Relaxed structures from a DFT study of these cases:
- the reaction Hf* + 4 Cl* → Hf vacancy + HfCl4(g) at a top Hf atom (originally bonded to 4 O and 3 Cl) on chlorinated monoclinic HfO2(-111), with 9.2 Cl per nm²
- the reaction Hf(hfac)* + 3 Cl* → Hf vacancy + HfCl3(hfac)(g) at a top Hf atom (originally bonded to 4 O and 3 Cl) on chlorinated monoclinic HfO2(-111), with 9.2 Cl per nm²
- a top Hf atom (originally bonded to 4 O and 3 Cl) carrying 1 hfac (the surface has 1 Cl fewer) on chlorinated monoclinic HfO2(-111), with 9.2 Cl per nm²
- the reaction Hf* + 4 Cl* + Hhfac(g) → Hf vacancy + HfCl3(hfac)(g) + HCl(g) at a top Hf atom (originally bonded to 4 O and 3 Cl) on chlorinated monoclinic HfO2(-111), with 9.2 Cl per nm²
- the reaction Hf* + Cl* + Hhfac(g) → Hf(hfac)* + HCl(g) at a top Hf atom (originally bonded to 4 O and 3 Cl) on chlorinated monoclinic HfO2(-111), with 9.2 Cl per nm²

They can include metastable forms and reference structures, such as a clean host or a free molecule. Learned potentials proposed many of the starting structures, and made any amorphous part.

A slab (C5Cl23F6HHf36O62), relaxed in r2SCAN+rVV10 with the first 42 atoms held:
133
Lattice="11.8704 0 0 -4.9449 11.0328 0 0 0 30" pbc="T T F"
Cl 4.511 2.11 6
Cl -1.092 5.788 6.001
Cl 5.171 9.465 6
Cl -0.351 2.509 6.469
Cl 5.913 6.187 6.468
Cl 0.31 9.863 6.469
Cl 7.944 3.608 6.684
Cl 2.34 7.286 6.684
Cl -3.265 10.963 6.684
Cl 7.888 0.628 6.99
Cl 2.283 4.305 6.99
Cl -3.322 7.982 6.99
O 10.39 0.469 8.192
Hf 9.594 2.335 8.177
O 4.785 4.146 8.191
Hf 3.989 6.012 8.177
O -0.821 7.824 8.192
Hf -1.616 9.69 8.177
Hf 3.752 2.41 8.281
Hf -1.853 6.087 8.281
Hf 4.413 9.765 8.281
O 4.139 0.48 8.472
O -1.466 4.158 8.473
O 4.799 7.835 8.473
Hf 6.124 0.074 8.667
Hf 0.519 3.752 8.666
Hf 6.784 7.429 8.666
O 1.78 2.051 8.759
O 8.045 5.729 8.76
O 2.44 9.406 8.759
Hf 0.452 0.42 8.874
Hf 6.717 4.098 8.874
Hf 1.112 7.775 8.874
O 5.896 2.092 9.122
O 0.29 5.77 9.121
O 6.556 9.447 9.121
O -0.585 2.196 9.509
O 5.681 5.873 9.509
O 0.076 9.551 9.509
O 8.383 2.891 9.671
O 2.777 6.569 9.671
O -2.828 10.246 9.671
O 3.773 2.92 10.36
O -1.873 6.6 10.413
O 4.449 10.288 10.411
O 6.634 0.195 10.735
O 0.999 3.863 10.727
O 7.285 7.558 10.757
O 0.226 0.271 10.998
O 6.491 3.968 10.976
O 0.885 7.652 10.99
Hf 5.472 2.003 11.228
Hf -0.198 5.716 11.279
Hf 6.115 9.365 11.293
O 4.841 7.762 11.381
O 4.206 0.406 11.461
O -1.425 4.088 11.484
Hf -0.283 2.299 11.62
Hf 5.99 5.973 11.567
Hf 0.381 9.656 11.635
Hf 8.51 3.508 11.734
Hf 2.922 7.182 11.7
Hf -2.678 10.821 11.68
O -1.55 9.046 11.835
O 9.669 1.689 11.866
Hf 2.783 3.763 11.907
O 4.065 5.361 11.859
Hf 8.409 0.078 11.973
Hf -2.792 7.407 12.05
O 1.771 1.826 12.275
O 2.44 9.206 12.261
O 7.941 5.533 12.37
O 7.235 1.934 12.491
O 1.588 5.585 12.46
O -3.949 9.276 12.567
O 4.491 2.812 12.808
O -1.088 6.552 12.915
O 5.148 10.123 12.946
O -0.135 2.811 13.614
O 0.509 10.097 13.649
O 8.855 3.602 13.823
O 3.048 7.275 13.754
O -2.301 11.017 13.793
Cl 5.803 6.802 13.928
O 2.529 3.75 14.026
O 3.081 11.018 14.118
O -3.187 7.352 14.221
Hf 1.514 1.718 14.403
Hf 2.193 9.024 14.403
O 0.236 0.119 14.545
O 6.449 3.847 14.526
Hf 1.912 5.712 14.52
Hf 7.647 2.011 14.623
Hf 4.549 3.187 14.743
Hf 7.796 5.395 14.669
Hf -3.4 9.391 14.656
Hf 5.161 10.676 14.907
O 5.714 1.469 15.044
O 9.753 1.562 14.972
O 0.118 5.096 15.026
O 0.922 7.518 14.979
O -1.437 8.976 14.952
Hf -1.317 3.531 15.108
Hf -1.08 6.944 15.072
Hf -0.668 10.941 15.138
O 3.299 1.753 15.424
O -2.257 5.29 15.478
O 3.758 9.134 15.762
Cl 3.747 5.174 16.212
Cl 6.599 8.888 16.16
Cl 0.42 2.498 16.62
Cl 1.099 10.055 16.733
Cl 8.256 2.939 16.854
Cl 7.001 5.9 16.854
Cl -2.576 10.573 16.885
Cl -1.179 7.261 17.48
Cl 9.799 0.172 17.683
Hf 3.675 9.099 17.765
F 1.054 5.148 17.887
O 2.305 7.515 17.992
C 1.516 7.227 18.94
Cl 5.172 7.864 19.02
C 1.202 5.733 19.074
O 2.547 9.862 19.33
F 2.267 5.169 19.677
F 0.13 5.491 19.82
C 1.069 8.106 19.927
C 1.595 9.379 20.027
F 5.408 0.356 20.409
H 0.309 7.78 20.618
C 1.04 10.368 21.055
F 2.025 10.853 21.813
F 0.128 9.805 21.852
